Relaxed structures: Pbcm CaNb2O4(100) on I4/mcm SrS2(001)

1 cell of CaNb2O4(100) on 2 of SrS2(001), with [001] along [010]; the film is strained by +4.7% and +2.7% in the plane and −1.6% along its normal. The learned potential PET-MAD placed the film on the substrate, for up to three pairs of terminations. DFT then relaxed up to 6 Å on each side of the interface, with the rest of the substrate held and the rest of the film rigid, and the same atoms of each slab alone.

The interface (20 Ca, 40 Nb, 80 O, 40 S and 20 Sr atoms), relaxed in r2SCAN+rVV10:
200
Lattice="6.1029 0 0 0 12.2057 0 0 0 60.48" pbc="T T F"
S 2.316 0.745 7.168
S 3.786 5.364 7.167
S 2.316 6.848 7.168
S 3.786 11.467 7.167
Sr 3.056 3.053 8.792
Sr 0.003 6.098 8.783
Sr 3.056 9.156 8.792
Sr 0.003 12.201 8.783
S 0.743 2.308 10.638
S 5.358 3.8 10.645
S 0.743 8.41 10.638
S 5.358 9.903 10.645
S 3.799 0.743 10.743
S 2.304 5.358 10.744
S 3.799 6.846 10.743
S 2.304 11.46 10.744
Sr 0 0 12.612
Sr 3.051 3.051 12.612
Sr 0 6.103 12.612
Sr 3.051 9.154 12.612
S 2.308 0.743 14.521
S 5.359 2.308 14.521
S 0.743 3.795 14.521
S 3.795 5.359 14.521
S 2.308 6.846 14.521
S 5.359 8.411 14.521
S 0.743 9.898 14.521
S 3.795 11.462 14.521
Sr 0 0 16.429
Sr 3.051 3.051 16.429
Sr 0 6.103 16.429
Sr 3.051 9.154 16.429
S 3.795 0.743 18.338
S 0.743 2.308 18.338
S 5.359 3.795 18.338
S 2.308 5.359 18.338
S 3.795 6.846 18.338
S 0.743 8.411 18.338
S 5.359 9.898 18.338
S 2.308 11.462 18.338
Sr 0 0 20.247
Sr 3.051 3.051 20.247
Sr 0 6.103 20.247
Sr 3.051 9.154 20.247
S 0.737 3.789 22.015
S 3.788 5.389 22.028
S 5.349 2.303 22.057
S 2.283 6.866 22.053
S 2.263 0.726 22.221
S 0.674 9.944 22.336
S 3.796 11.466 22.299
S 5.327 8.395 22.364
Sr 3.018 3.126 24.047
Sr 0.037 5.936 24.021
Sr 2.904 9.092 24.106
Sr 6.022 0.31 24.318
S 5.786 3.396 25.312
S 2.667 5.763 25.381
S 3.461 0.616 26.023
S 2.044 11.22 26.027
Nb 1.28 4.297 27.182
Nb 4.171 4.296 27.193
O 5.79 5.651 27.882
O 2.704 3.05 28.03
O 5.766 3.112 28.037
O 2.729 5.516 28.094
Ca 2.786 0.914 29.042
Nb 5.773 4.349 29.584
Ca 5.778 7.449 29.593
Nb 2.718 4.318 29.67
O 1.228 11.764 30.325
O 4.236 11.762 30.32
O 4.263 3.039 30.438
O 1.175 3.05 30.443
O 1.174 5.689 30.422
O 4.269 5.687 30.421
O 1.181 9.073 30.408
O 4.266 9.074 30.402
Nb 5.775 10.401 31.078
Nb 2.72 10.49 31.087
Ca 5.791 1.332 31.219
Ca 2.724 7.386 31.282
Nb 1.186 4.366 32.095
Nb 4.252 4.362 32.093
O 2.72 9.23 32.739
O 5.772 11.7 32.701
O 5.771 9.193 32.794
O 2.72 11.738 32.776
O 2.718 3.101 32.925
O 5.772 3.052 32.864
O 5.769 5.644 32.915
O 2.72 5.678 32.865
Nb 1.193 10.473 33.588
Nb 4.244 10.473 33.588
Ca 2.717 1.273 34.368
Ca 5.77 7.465 34.372
Nb 5.771 4.322 34.52
Nb 2.719 4.418 34.52
O 1.215 3.02 35.346
O 4.223 3.02 35.346
O 1.17 5.721 35.342
O 4.265 5.721 35.341
O 1.216 9.125 35.262
O 4.224 9.126 35.262
O 1.168 11.821 35.257
O 4.265 11.82 35.257
Nb 5.771 10.425 36.084
Nb 2.718 10.52 36.084
Ca 5.77 1.365 36.234
Ca 2.717 7.374 36.232
Nb 1.194 4.37 37.016
Nb 4.244 4.371 37.016
O 2.72 9.202 37.716
O 5.767 11.744 37.707
O 5.772 3.063 37.805
O 2.716 5.678 37.801
O 5.772 9.167 37.769
O 2.717 11.781 37.763
O 2.721 3.099 37.857
O 5.768 5.642 37.857
Nb 1.193 10.473 38.553
Nb 4.244 10.473 38.553
Ca 2.717 1.273 39.333
Ca 5.77 7.465 39.338
Nb 5.771 4.322 39.485
Nb 2.719 4.418 39.486
O 1.216 9.125 40.228
O 4.224 9.126 40.227
O 1.168 11.821 40.223
O 4.265 11.82 40.222
O 1.215 3.02 40.311
O 4.223 3.02 40.311
O 1.17 5.721 40.307
O 4.265 5.721 40.307
Nb 5.771 10.425 41.049
Nb 2.718 10.52 41.05
Ca 5.77 1.365 41.199
Ca 2.717 7.374 41.198
Nb 1.194 4.37 41.981
Nb 4.244 4.371 41.981
O 2.72 9.202 42.681
O 5.772 9.167 42.735
O 5.767 11.744 42.673
O 2.717 11.781 42.729
O 2.721 3.099 42.822
O 5.772 3.063 42.77
O 5.768 5.642 42.822
O 2.716 5.678 42.766
Nb 1.193 10.473 43.519
Nb 4.244 10.473 43.519
Ca 2.717 1.273 44.299
Ca 5.77 7.465 44.303
Nb 5.771 4.322 44.45
Nb 2.719 4.418 44.451
O 1.216 9.125 45.193
O 4.224 9.126 45.193
O 1.168 11.821 45.188
O 4.265 11.82 45.188
O 1.215 3.02 45.277
O 4.223 3.02 45.277
O 1.17 5.721 45.273
O 4.265 5.721 45.272
Nb 5.771 10.425 46.015
Nb 2.718 10.52 46.015
Ca 5.77 1.365 46.165
Ca 2.717 7.374 46.163
Nb 1.194 4.37 46.946
Nb 4.244 4.371 46.947
O 5.768 11.746 47.644
O 5.772 3.078 47.749
O 2.717 5.664 47.747
O 2.719 9.202 47.651
O 5.77 9.164 47.687
O 2.716 11.783 47.683
O 2.722 3.116 47.78
O 5.77 5.625 47.78
Nb 1.192 10.475 48.466
Nb 4.243 10.476 48.466
Ca 2.716 1.31 49.247
Ca 5.768 7.433 49.25
Nb 5.771 4.327 49.415
Nb 2.72 4.417 49.415
O 1.189 3.008 50.145
O 4.249 3.011 50.146
O 1.193 5.735 50.149
O 4.237 5.741 50.145
O 1.208 9.136 50.149
O 4.227 9.137 50.147
O 1.175 11.818 50.142
O 4.258 11.818 50.142
Ca 5.768 1.4 50.905
Ca 2.716 7.344 50.909
Nb 2.717 10.501 50.958
Nb 5.768 10.451 50.958
O 2.721 9.162 52.649
O 5.768 11.794 52.648
O 5.772 9.224 52.699
O 2.718 11.73 52.693
Nb 1.194 10.481 53.259
Nb 4.244 10.481 53.26

The strained slab of Pbcm CaNb2O4(100) alone (20 Ca, 40 Nb and 80 O atoms), relaxed in r2SCAN+rVV10:
140
Lattice="6.1029 0 0 0 12.2057 0 0 0 40.32" pbc="T T F"
Nb 1.149 4.39 7.128
Nb 4.2 4.39 7.128
O 5.726 3.155 7.771
O 2.675 5.625 7.772
O 2.675 3.079 7.86
O 5.726 5.702 7.861
Ca 2.674 1.309 9.524
Nb 2.675 4.417 9.476
Nb 5.726 4.362 9.476
Ca 5.726 7.47 9.525
O 1.17 3.04 10.315
O 4.179 3.041 10.315
O 1.128 5.738 10.316
O 4.221 5.738 10.316
O 1.137 9.141 10.286
O 4.211 9.141 10.286
O 1.159 11.843 10.284
O 4.189 11.843 10.284
Nb 2.675 10.533 10.986
Nb 5.726 10.451 10.986
Ca 5.726 1.36 11.175
Ca 2.674 7.419 11.176
Nb 1.149 4.389 11.969
Nb 4.2 4.389 11.97
O 2.674 9.258 12.625
O 5.726 11.727 12.625
O 2.675 5.7 12.75
O 5.726 9.214 12.68
O 2.674 11.771 12.678
O 2.675 3.119 12.802
O 5.726 3.079 12.75
O 5.726 5.66 12.802
Nb 1.149 10.493 13.48
Nb 4.2 10.493 13.48
Ca 2.673 1.293 14.26
Ca 5.726 7.485 14.265
Nb 5.726 4.342 14.412
Nb 2.675 4.438 14.412
O 1.124 11.841 15.149
O 4.221 11.84 15.149
O 1.171 3.039 15.238
O 4.179 3.04 15.238
O 1.125 5.74 15.234
O 4.221 5.741 15.233
O 1.172 9.145 15.155
O 4.18 9.145 15.154
Nb 5.727 10.445 15.976
Nb 2.674 10.54 15.977
Ca 5.726 1.385 16.126
Ca 2.673 7.394 16.124
Nb 1.15 4.39 16.908
Nb 4.2 4.391 16.908
O 2.676 9.222 17.608
O 5.723 11.764 17.599
O 2.677 3.119 17.749
O 5.727 3.083 17.697
O 2.672 5.698 17.693
O 5.724 5.662 17.749
O 5.727 9.187 17.661
O 2.673 11.801 17.655
Nb 1.149 10.493 18.445
Nb 4.2 10.493 18.446
Ca 2.673 1.293 19.226
Ca 5.726 7.485 19.23
Nb 5.726 4.342 19.377
Nb 2.675 4.438 19.378
O 1.172 9.145 20.12
O 4.18 9.145 20.12
O 1.124 11.841 20.115
O 4.221 11.84 20.115
O 1.171 3.039 20.203
O 4.179 3.04 20.203
O 1.125 5.74 20.199
O 4.221 5.741 20.199
Nb 5.727 10.445 20.942
Nb 2.674 10.54 20.942
Ca 5.726 1.385 21.091
Ca 2.673 7.394 21.09
Nb 1.15 4.39 21.873
Nb 4.2 4.391 21.873
O 2.676 9.222 22.573
O 5.727 9.187 22.627
O 2.673 11.801 22.621
O 5.723 11.764 22.565
O 2.677 3.119 22.715
O 5.727 3.083 22.663
O 2.672 5.698 22.659
O 5.724 5.662 22.714
Nb 1.149 10.493 23.411
Nb 4.2 10.493 23.411
Ca 2.673 1.293 24.191
Ca 5.726 7.485 24.195
Nb 5.726 4.342 24.343
Nb 2.675 4.438 24.343
O 1.172 9.145 25.085
O 4.18 9.145 25.085
O 1.124 11.841 25.08
O 4.221 11.84 25.08
O 1.171 3.039 25.169
O 4.179 3.04 25.169
O 1.125 5.74 25.165
O 4.221 5.741 25.164
Nb 5.727 10.445 25.907
Nb 2.674 10.54 25.907
Ca 5.726 1.385 26.057
Ca 2.673 7.394 26.055
Nb 1.15 4.39 26.839
Nb 4.2 4.391 26.839
O 2.675 9.222 27.543
O 5.724 11.766 27.536
O 5.728 3.098 27.641
O 2.673 5.684 27.64
O 5.726 9.184 27.579
O 2.672 11.803 27.575
O 2.678 3.136 27.672
O 5.726 5.645 27.672
Nb 1.148 10.495 28.358
Nb 4.199 10.496 28.358
Ca 2.672 1.33 29.139
Ca 5.724 7.453 29.142
Nb 5.727 4.347 29.307
Nb 2.676 4.437 29.308
O 1.145 3.028 30.037
O 4.205 3.031 30.038
O 1.149 5.754 30.042
O 4.192 5.761 30.037
O 1.164 9.156 30.041
O 4.183 9.157 30.039
O 1.131 11.838 30.035
O 4.213 11.838 30.034
Ca 5.724 1.419 30.798
Ca 2.672 7.364 30.801
Nb 2.673 10.521 30.85
Nb 5.724 10.471 30.85
O 2.677 9.182 32.541
O 5.724 11.814 32.541
O 5.728 9.244 32.592
O 2.674 11.75 32.585
Nb 1.15 10.501 33.152
Nb 4.2 10.501 33.152

The interface (20 Ca, 40 Nb, 80 O, 40 S and 20 Sr atoms), relaxed in r2SCAN+rVV10:
200
Lattice="6.1029 0 0 0 12.2057 0 0 0 60.48" pbc="T T F"
S 2.316 0.745 7.124
S 3.786 5.364 7.123
S 2.316 6.848 7.124
S 3.786 11.467 7.123
Sr 3.056 3.053 8.748
Sr 0.003 6.098 8.739
Sr 3.056 9.156 8.748
Sr 0.003 12.201 8.739
S 0.743 2.308 10.594
S 5.358 3.8 10.601
S 0.743 8.41 10.594
S 5.358 9.903 10.601
S 3.799 0.743 10.699
S 2.304 5.358 10.7
S 3.799 6.846 10.699
S 2.304 11.46 10.7
Sr 0 0 12.568
Sr 3.051 3.051 12.568
Sr 0 6.103 12.568
Sr 3.051 9.154 12.568
S 2.308 0.743 14.477
S 5.359 2.308 14.477
S 0.743 3.795 14.477
S 3.795 5.359 14.477
S 2.308 6.846 14.477
S 5.359 8.411 14.477
S 0.743 9.898 14.477
S 3.795 11.462 14.477
Sr 0 0 16.386
Sr 3.051 3.051 16.386
Sr 0 6.103 16.386
Sr 3.051 9.154 16.386
S 3.795 0.743 18.294
S 0.743 2.308 18.294
S 5.359 3.795 18.294
S 2.308 5.359 18.294
S 3.795 6.846 18.294
S 0.743 8.411 18.294
S 5.359 9.898 18.294
S 2.308 11.462 18.294
Sr 0 0 20.203
Sr 3.051 3.051 20.203
Sr 0 6.103 20.203
Sr 3.051 9.154 20.203
S 5.332 2.294 22.018
S 0.766 3.731 21.968
S 3.764 5.351 21.977
S 2.292 6.856 22.007
S 2.3 0.727 22.173
S 3.816 11.452 22.227
S 5.341 8.377 22.287
S 0.691 9.922 22.27
Sr 6.101 5.825 23.881
Sr 2.96 9.115 24.001
Sr 3.066 3.033 24.133
Sr 6.081 0.314 24.263
S 2.709 5.826 25.262
S 5.793 3.39 25.366
S 2.151 11.201 25.908
S 3.583 0.583 25.953
Nb 1.119 4.884 27.114
Nb 4.354 4.997 27.098
O 2.829 3.633 27.777
O 5.846 6.194 27.941
O 2.666 6.18 28.03
O 5.727 3.66 28.057
Ca 4.165 1.804 28.73
Ca 1.307 7.863 28.985
Nb 2.719 4.842 29.543
Nb 5.763 4.89 29.622
O 4.225 0.009 30.239
O 1.175 0.008 30.345
O 4.223 3.561 30.314
O 1.179 9.671 30.267
O 4.219 9.655 30.343
O 1.193 3.591 30.379
O 1.202 6.133 30.391
O 4.219 6.107 30.417
Nb 2.707 10.947 30.984
Nb 5.749 10.945 30.983
Ca 1.171 1.682 31.809
Ca 4.237 7.993 31.848
Nb 4.226 4.795 32.025
Nb 1.191 4.852 32.033
O 2.723 0.038 32.708
O 5.734 0.038 32.708
O 2.684 9.619 32.706
O 5.775 9.618 32.705
O 2.694 3.48 32.825
O 5.769 3.483 32.824
O 2.719 6.165 32.835
O 5.747 6.165 32.832
Nb 4.231 10.881 33.549
Nb 1.179 10.976 33.55
Ca 4.231 1.821 33.699
Ca 1.177 7.83 33.697
Nb 2.704 4.827 34.481
Nb 5.757 4.826 34.481
O 1.177 0.031 35.228
O 4.232 9.623 35.234
O 1.181 9.658 35.181
O 4.228 12.2 35.172
O 4.232 3.519 35.27
O 1.181 3.555 35.322
O 1.176 6.134 35.266
O 4.228 6.098 35.322
Nb 2.704 10.929 36.019
Nb 5.756 10.929 36.019
Ca 1.177 1.729 36.799
Ca 4.231 7.921 36.803
Nb 4.231 4.778 36.95
Nb 1.179 4.874 36.951
O 2.725 0.07 37.688
O 5.731 0.071 37.688
O 2.685 9.581 37.693
O 5.779 9.581 37.693
O 2.684 3.476 37.776
O 5.779 3.476 37.777
O 2.726 6.177 37.772
O 5.733 6.176 37.773
Nb 4.231 10.881 38.515
Nb 1.179 10.976 38.515
Ca 4.231 1.821 38.664
Ca 1.177 7.83 38.663
Nb 2.704 4.827 39.446
Nb 5.757 4.826 39.446
O 1.181 9.658 40.147
O 4.228 12.2 40.138
O 1.177 0.031 40.194
O 4.232 3.519 40.236
O 1.176 6.134 40.232
O 4.232 9.623 40.2
O 1.181 3.555 40.288
O 4.228 6.098 40.287
Nb 2.704 10.929 40.984
Nb 5.756 10.929 40.984
Ca 1.177 1.729 41.764
Ca 4.231 7.921 41.769
Nb 4.231 4.778 41.916
Nb 1.179 4.874 41.916
O 2.725 0.07 42.653
O 5.731 0.071 42.653
O 2.684 3.476 42.742
O 5.779 3.476 42.742
O 2.726 6.177 42.737
O 5.733 6.176 42.738
O 2.685 9.581 42.658
O 5.779 9.581 42.659
Nb 4.231 10.881 43.48
Nb 1.179 10.976 43.481
Ca 4.231 1.821 43.63
Ca 1.177 7.83 43.628
Nb 2.704 4.827 44.412
Nb 5.757 4.826 44.412
O 1.181 9.658 45.112
O 4.228 12.2 45.103
O 1.177 0.031 45.159
O 4.232 3.519 45.201
O 1.176 6.134 45.197
O 4.232 9.623 45.165
O 1.181 3.555 45.253
O 4.228 6.098 45.253
Nb 2.704 10.929 45.95
Nb 5.756 10.929 45.949
Ca 1.177 1.729 46.729
Ca 4.231 7.921 46.734
Nb 4.231 4.778 46.881
Nb 1.179 4.874 46.882
O 2.716 0.07 47.602
O 5.743 0.071 47.602
O 2.695 9.584 47.606
O 5.768 9.585 47.607
O 2.688 3.503 47.721
O 5.777 3.503 47.722
O 2.722 6.153 47.72
O 5.738 6.152 47.719
Nb 4.229 10.906 48.406
Nb 1.178 10.956 48.407
Ca 4.231 1.862 48.591
Ca 1.178 7.797 48.592
Nb 2.705 4.83 49.421
Nb 5.756 4.831 49.421
O 1.177 0.012 50.072
O 4.228 0.01 50.051
O 4.228 3.542 50.079
O 1.174 6.12 50.08
O 4.23 9.648 50.075
O 1.179 9.65 50.06
O 1.18 3.558 50.181
O 4.227 6.104 50.182
Nb 2.703 10.933 50.867
Nb 5.754 10.933 50.866
Ca 1.183 1.711 51.471
Ca 4.227 7.95 51.48
O 2.626 0.049 52.597
O 5.835 0.051 52.597
O 2.787 9.612 52.602
O 5.68 9.612 52.603
Nb 1.178 10.863 53.196
Nb 4.232 11.014 53.196

The strained slab of Pbcm CaNb2O4(100) alone (20 Ca, 40 Nb and 80 O atoms), relaxed in r2SCAN+rVV10:
140
Lattice="6.1029 0 0 0 12.2057 0 0 0 40.32" pbc="T T F"
Nb 0.986 4.481 7.123
Nb 4.038 4.583 7.123
O 2.588 3.224 7.834
O 5.486 3.224 7.834
O 2.434 5.84 7.835
O 5.64 5.84 7.834
Ca 4.035 1.564 8.907
Ca 0.986 7.5 8.909
Nb 2.511 4.532 9.509
Nb 5.563 4.532 9.509
O 0.986 9.357 10.185
O 4.036 11.912 10.184
O 0.986 3.261 10.338
O 4.037 3.253 10.31
O 0.986 5.81 10.311
O 4.037 5.803 10.339
O 4.036 9.353 10.283
O 0.985 11.917 10.283
Nb 2.512 10.635 10.94
Nb 5.564 10.634 10.939
Ca 0.985 1.379 11.781
Ca 4.036 7.684 11.78
Nb 4.037 4.511 11.969
Nb 0.986 4.552 11.969
O 2.49 9.319 12.651
O 5.584 9.318 12.651
O 2.532 11.949 12.651
O 5.542 11.95 12.651
O 2.502 3.191 12.77
O 5.573 3.19 12.77
O 2.521 5.873 12.77
O 5.553 5.873 12.77
Nb 4.038 10.587 13.494
Nb 0.985 10.681 13.494
Ca 4.037 1.527 13.643
Ca 0.984 7.536 13.642
Nb 2.511 4.532 14.425
Nb 5.564 4.532 14.425
O 0.987 9.364 15.126
O 4.034 11.906 15.117
O 4.038 3.224 15.214
O 0.983 5.84 15.211
O 4.038 9.328 15.179
O 0.984 11.942 15.173
O 0.988 3.26 15.267
O 4.035 5.804 15.266
Nb 2.511 10.635 15.963
Nb 5.563 10.635 15.963
Ca 0.984 1.435 16.743
Ca 4.037 7.627 16.747
Nb 4.037 4.484 16.895
Nb 0.986 4.579 16.895
O 2.491 9.287 17.637
O 5.585 9.287 17.637
O 2.531 11.982 17.632
O 5.538 11.983 17.632
O 2.49 3.182 17.721
O 5.585 3.181 17.721
O 2.532 5.882 17.716
O 5.539 5.882 17.717
Nb 4.038 10.587 18.459
Nb 0.985 10.681 18.459
Ca 4.037 1.527 18.609
Ca 0.984 7.536 18.607
Nb 2.511 4.532 19.391
Nb 5.564 4.532 19.391
O 4.038 9.328 20.144
O 0.987 9.364 20.091
O 0.984 11.942 20.138
O 4.034 11.906 20.082
O 4.038 3.224 20.18
O 0.988 3.26 20.232
O 0.983 5.84 20.176
O 4.035 5.804 20.232
Nb 2.511 10.635 20.928
Nb 5.563 10.635 20.928
Ca 0.984 1.435 21.709
Ca 4.037 7.627 21.713
Nb 4.037 4.484 21.86
Nb 0.986 4.579 21.861
O 2.491 9.287 22.603
O 5.585 9.287 22.603
O 2.531 11.982 22.598
O 5.538 11.983 22.598
O 2.49 3.182 22.686
O 5.585 3.181 22.686
O 2.532 5.882 22.682
O 5.539 5.882 22.683
Nb 4.038 10.587 23.425
Nb 0.985 10.681 23.425
Ca 4.037 1.527 23.574
Ca 0.984 7.536 23.573
Nb 2.511 4.532 24.356
Nb 5.564 4.532 24.356
O 4.034 11.906 25.048
O 4.038 3.224 25.145
O 0.983 5.84 25.142
O 4.038 9.328 25.11
O 0.987 9.364 25.056
O 0.984 11.942 25.104
O 0.988 3.26 25.198
O 4.035 5.804 25.197
Nb 2.511 10.635 25.894
Nb 5.563 10.635 25.894
Ca 0.984 1.435 26.674
Ca 4.037 7.627 26.678
Nb 4.037 4.484 26.825
Nb 0.986 4.579 26.826
O 2.522 11.982 27.547
O 5.549 11.982 27.547
O 2.501 9.29 27.551
O 5.574 9.29 27.552
O 2.494 3.209 27.666
O 5.583 3.208 27.667
O 2.529 5.859 27.664
O 5.544 5.858 27.664
Nb 4.036 10.612 28.351
Nb 0.984 10.661 28.351
Ca 4.038 1.567 28.536
Ca 0.984 7.503 28.537
Nb 2.512 4.536 29.365
Nb 5.563 4.536 29.365
O 4.035 3.248 30.023
O 0.981 5.826 30.025
O 0.985 9.356 30.004
O 4.036 9.354 30.02
O 0.983 11.924 30.016
O 4.035 11.921 29.996
O 0.986 3.263 30.125
O 4.034 5.809 30.127
Nb 2.509 10.639 30.811
Nb 5.561 10.639 30.81
Ca 0.989 1.417 31.416
Ca 4.033 7.656 31.424
O 2.593 9.318 32.546
O 5.486 9.318 32.547
O 2.433 11.961 32.541
O 5.641 11.963 32.541
Nb 0.984 10.569 33.141
Nb 4.038 10.719 33.141
